Relaxed structures: Fd-3m Ge(100) on P63/mmc WSe2(0001)

3 cells of Ge(100) on 5 of WSe2(0001), with [001] along [1-100]; the film is strained by +1.0% and −2.8% in the plane and +1.0% along its normal. The learned potential PET-MAD placed the film on the substrate, for up to three pairs of terminations. DFT then relaxed up to 6 Å on each side of the interface, with the rest of the substrate held and the rest of the film rigid, and the same atoms of each slab alone.

The strained slab of Fd-3m Ge(100) alone (Ge48H6), relaxed in r2SCAN+rVV10:
54
Lattice="0 5.7146 0 -8.2483 -2.8573 0 0 0 35.84" pbc="T T F"
Ge -4.647 -0.184 6.664
Ge -2.187 2.861 7.058
Ge -6.321 1.603 7.434
Ge -5.608 -1.906 8.239
Ge -2.917 0.825 8.213
Ge -0.186 3.574 8.323
Ge -4.281 2.266 9.72
Ge -1.574 5.103 9.694
Ge -7.097 -0.723 9.778
Ge -5.701 0.791 11.139
Ge -0.233 0.77 11.199
Ge -2.932 3.693 11.173
Ge -4.324 -0.622 12.594
Ge -7.073 2.235 12.594
Ge -1.575 2.235 12.594
Ge -2.949 0.806 14.022
Ge -5.699 3.664 14.022
Ge -0.2 3.664 14.022
Ge -7.073 -0.622 15.45
Ge -4.324 2.235 15.45
Ge -1.575 5.093 15.45
Ge -5.699 0.806 16.879
Ge -0.2 0.806 16.879
Ge -2.949 3.664 16.879
Ge -4.324 -0.622 18.307
Ge -7.073 2.235 18.307
Ge -1.575 2.235 18.307
Ge -2.949 0.806 19.736
Ge -5.699 3.664 19.736
Ge -0.2 3.664 19.736
Ge -7.073 -0.622 21.164
Ge -4.324 2.235 21.164
Ge -1.575 5.093 21.164
Ge -5.699 0.806 22.592
Ge -0.2 0.806 22.592
Ge -2.949 3.664 22.592
Ge -4.323 -0.621 24.019
Ge -7.072 2.236 24.019
Ge -1.574 2.236 24.019
Ge -2.946 0.808 25.451
Ge -5.696 3.665 25.451
Ge -0.197 3.665 25.451
Ge -7.067 -0.617 26.872
Ge -4.318 2.241 26.872
Ge -1.568 5.098 26.872
Ge -5.696 0.816 28.263
Ge -0.197 0.816 28.263
Ge -2.947 3.673 28.263
H -3.853 -1.263 29.198
H -4.804 0.039 29.214
H -6.603 1.594 29.198
H -1.104 1.594 29.198
H -7.553 2.897 29.214
H -2.054 2.897 29.214
